Relaxed structures from a DFT study of AlMe3 adsorbed on bare NiSi(010), in the setting Pnma, whose b is the shortest axis

They can include metastable forms and reference structures, such as a clean host or a free molecule. Learned potentials proposed many of the starting structures, and made any amorphous part.

A slab (AlC3H9Ni40Si40), relaxed in vdW-DF2 with the first 32 atoms held:
93
Lattice="10.5823 0 0 0 11.5342 0 0 0 29.1088" pbc="T T F"
Si 4.347 0.486 5.198
Si 9.638 0.486 5.198
Si 1.701 2.396 5.198
Si 6.992 2.396 5.198
Ni 5.248 3.97 5.198
Ni 10.54 3.97 5.198
Ni 2.602 4.68 5.198
Ni 7.894 4.68 5.198
Si 4.347 6.254 5.198
Si 9.638 6.254 5.198
Si 1.701 8.164 5.198
Si 6.992 8.164 5.198
Ni 5.248 9.738 5.198
Ni 10.54 9.738 5.198
Ni 2.602 10.447 5.198
Ni 7.894 10.447 5.198
Ni 2.688 1.087 6.938
Ni 7.98 1.087 6.938
Ni 0.043 1.796 6.938
Ni 5.334 1.796 6.938
Si 3.59 3.37 6.938
Si 8.881 3.37 6.938
Si 0.944 5.28 6.938
Si 6.236 5.28 6.938
Ni 2.688 6.854 6.938
Ni 7.98 6.854 6.938
Ni 0.043 7.564 6.938
Ni 5.334 7.564 6.938
Si 3.59 9.138 6.938
Si 8.881 9.138 6.938
Si 0.944 11.048 6.938
Si 6.236 11.048 6.938
Si 4.303 0.443 8.615
Si 9.607 0.449 8.62
Si 1.663 2.416 8.639
Si 6.95 2.43 8.627
Si 9.585 6.245 8.648
Si 1.655 8.184 8.641
Ni 5.255 9.743 8.648
Ni 2.595 10.409 8.65
Ni 5.25 4.016 8.669
Ni 10.544 4.011 8.677
Ni 2.608 4.657 8.653
Ni 7.898 4.651 8.676
Si 4.316 6.248 8.654
Si 6.993 8.176 8.682
Ni 10.542 9.764 8.715
Ni 7.89 10.407 8.667
Ni 2.64 1.113 10.337
Ni 7.929 1.105 10.311
Ni 0.013 1.735 10.326
Ni 5.288 1.742 10.313
Si 3.59 3.301 10.362
Si 8.878 3.261 10.363
Si 0.985 5.327 10.399
Si 6.264 5.343 10.408
Ni 2.658 6.931 10.38
Ni 0.018 7.51 10.391
Ni 5.311 7.513 10.43
Si 3.641 9.108 10.374
Si 8.995 9.17 10.446
Si 6.212 11.092 10.359
Ni 7.969 6.934 10.456
Si 0.908 11.049 10.489
Ni 10.528 3.921 11.85
Ni 5.224 3.956 11.876
Ni 7.831 4.548 11.893
Ni 2.582 4.618 11.902
Si 1.536 8.488 11.884
Ni 5.189 9.834 11.943
Ni 2.617 10.468 11.87
Ni 7.829 10.452 11.874
Si 9.605 0.302 11.992
Si 4.351 0.46 12.1
Si 6.939 2.403 12.063
Si 1.707 2.464 12.062
Si 9.601 5.983 12.053
Si 4.305 6.094 12.066
Si 6.844 8.3 12.175
Ni 9.079 8.066 12.683
H 10.272 9.4 14.496
H 0.165 7.681 14.632
C 9.912 8.379 14.627
Al 7.751 7.87 14.775
H 8.167 5.3 15.035
H 6.457 5.684 15.224
H 7.226 10.378 15.243
C 7.471 6.033 15.455
H 5.783 9.396 15.493
C 6.868 9.421 15.637
H 9.546 8.356 15.673
H 7.575 6.002 16.546
H 7.048 9.415 16.718

A slab (AlC3H9Ni40Si40), relaxed in rev-vdW-DF2 with the first 32 atoms held:
93
Lattice="10.2708 0 0 0 11.1947 0 0 0 28.252" pbc="T T F"
Si 4.219 0.472 5.045
Si 9.354 0.472 5.045
Si 1.651 2.326 5.045
Si 6.787 2.326 5.045
Ni 5.093 3.853 5.045
Ni 10.229 3.853 5.045
Ni 2.526 4.543 5.045
Ni 7.661 4.543 5.045
Si 4.219 6.07 5.045
Si 9.354 6.07 5.045
Si 1.651 7.924 5.045
Si 6.787 7.924 5.045
Ni 5.093 9.451 5.045
Ni 10.229 9.451 5.045
Ni 2.526 10.139 5.045
Ni 7.661 10.139 5.045
Ni 2.609 1.055 6.734
Ni 7.745 1.055 6.734
Ni 0.041 1.744 6.734
Ni 5.177 1.744 6.734
Si 3.484 3.271 6.734
Si 8.62 3.271 6.734
Si 0.916 5.125 6.734
Si 6.052 5.125 6.734
Ni 2.609 6.652 6.734
Ni 7.745 6.652 6.734
Ni 0.041 7.341 6.734
Ni 5.177 7.341 6.734
Si 3.484 8.869 6.734
Si 8.62 8.869 6.734
Si 0.916 10.723 6.734
Si 6.052 10.723 6.734
Si 9.335 5.885 8.25
Si 1.632 8.118 8.244
Si 4.2 5.883 8.26
Si 6.776 8.095 8.261
Ni 10.202 3.746 8.418
Ni 7.631 4.421 8.447
Ni 5.059 9.56 8.428
Ni 10.19 9.586 8.448
Ni 7.642 10.245 8.441
Si 4.195 0.577 8.486
Si 9.328 0.6 8.511
Si 1.613 2.218 8.482
Si 6.772 2.213 8.515
Ni 5.07 3.746 8.455
Ni 2.477 4.416 8.463
Ni 2.498 10.244 8.451
Ni 0.031 7.313 9.649
Ni 2.576 6.678 9.652
Ni 7.74 6.676 9.7
Ni 5.171 7.308 9.687
Si 0.845 5.183 10.006
Si 6.039 5.2 9.981
Si 3.463 8.771 9.964
Si 8.612 8.794 9.967
Ni 2.559 1.071 10.26
Ni 0.03 1.7 10.348
Ni 5.125 1.701 10.319
Si 3.458 3.317 10.288
Si 8.76 3.39 10.315
Si 0.878 10.67 10.316
Si 6.112 10.67 10.253
Ni 7.737 1.115 10.363
Ni 7.639 4.985 11.601
Ni 2.48 5.056 11.587
Si 9.428 6.518 11.646
Ni 5.072 9.012 11.572
Ni 10.177 8.954 11.606
Si 4.151 0.014 11.684
Si 6.741 2.775 11.681
Ni 5.016 4.205 11.666
Si 4.334 6.452 11.681
Si 1.766 7.52 11.663
Si 6.883 7.528 11.699
Ni 2.451 9.761 11.653
Ni 7.6 9.753 11.664
Si 9.284 0.091 11.894
Si 1.632 2.669 11.864
Ni 10.224 4.32 11.886
H 10.027 4.078 13.461
C 9.488 0.592 13.712
H 3.272 2.412 13.741
C 2.18 2.533 13.654
H 9.414 1.683 13.839
Al 1.48 4.406 13.859
H 0.176 0.235 14.112
H 8.68 0.111 14.287
H 1.671 1.764 14.253
H 1.132 6.634 15.094
C 1.681 5.706 15.314
H 2.741 5.965 15.461
H 1.298 5.295 16.262

A slab (AlC3H9Ni40Si40), relaxed in vdW-DF2 with the first 32 atoms held:
93
Lattice="10.5823 0 0 0 11.5342 0 0 0 29.1088" pbc="T T F"
Si 4.347 0.486 5.198
Si 9.638 0.486 5.198
Si 1.701 2.396 5.198
Si 6.992 2.396 5.198
Ni 5.248 3.97 5.198
Ni 10.54 3.97 5.198
Ni 2.602 4.68 5.198
Ni 7.894 4.68 5.198
Si 4.347 6.254 5.198
Si 9.638 6.254 5.198
Si 1.701 8.164 5.198
Si 6.992 8.164 5.198
Ni 5.248 9.738 5.198
Ni 10.54 9.738 5.198
Ni 2.602 10.447 5.198
Ni 7.894 10.447 5.198
Ni 2.688 1.087 6.938
Ni 7.98 1.087 6.938
Ni 0.043 1.796 6.938
Ni 5.334 1.796 6.938
Si 3.59 3.37 6.938
Si 8.881 3.37 6.938
Si 0.944 5.28 6.938
Si 6.236 5.28 6.938
Ni 2.688 6.854 6.938
Ni 7.98 6.854 6.938
Ni 0.043 7.564 6.938
Ni 5.334 7.564 6.938
Si 3.59 9.138 6.938
Si 8.881 9.138 6.938
Si 0.944 11.048 6.938
Si 6.236 11.048 6.938
Si 4.321 0.485 8.642
Ni 5.259 3.964 8.649
Ni 10.535 3.965 8.648
Si 4.304 6.186 8.614
Si 9.612 6.182 8.596
Si 1.672 8.232 8.605
Si 6.951 8.222 8.592
Ni 7.904 10.46 8.649
Si 9.614 0.528 8.704
Si 1.648 2.392 8.652
Si 6.991 2.389 8.689
Ni 2.589 4.611 8.722
Ni 7.905 4.617 8.678
Ni 5.246 9.787 8.656
Ni 10.542 9.819 8.696
Ni 2.608 10.441 8.654
Ni 7.934 6.882 10.232
Ni 0.004 7.532 10.24
Si 6.244 5.32 10.332
Ni 2.636 6.903 10.278
Ni 5.306 7.497 10.288
Si 3.608 9.057 10.336
Si 8.86 9.055 10.296
Ni 2.67 1.122 10.367
Ni 5.316 1.754 10.4
Si 0.876 5.339 10.372
Si 6.293 11.113 10.394
Ni 7.995 1.173 10.525
Si 3.599 3.301 10.451
Si 9.016 3.391 10.505
Si 0.948 11.121 10.463
Ni 0.044 1.752 10.567
Ni 2.551 4.781 11.826
Ni 5.274 9.671 11.833
Ni 10.468 9.675 11.816
Ni 5.216 4.059 11.905
Ni 7.866 4.755 11.891
Ni 7.851 10.303 11.859
Ni 2.59 10.354 11.873
Si 4.35 0.256 11.986
Si 4.332 6.203 12.014
Si 9.551 6.344 12.011
Si 1.67 8.233 11.996
Si 1.717 2.55 12.114
Si 6.947 2.599 12.057
Si 7.013 8.148 12.071
Si 9.553 0.3 12.215
Ni 10.545 4.239 12.193
H 10.355 3.942 13.8
C 2.162 2.291 13.945
C 9.562 0.787 14.074
H 3.242 2.196 14.086
H 9.51 1.865 14.233
Al 1.447 4.138 14.242
H 1.664 1.458 14.443
H 8.682 0.322 14.528
H 10.446 0.387 14.573
H 1.363 6.456 15.369
C 1.815 5.494 15.624
H 2.892 5.647 15.743
H 1.413 5.178 16.592
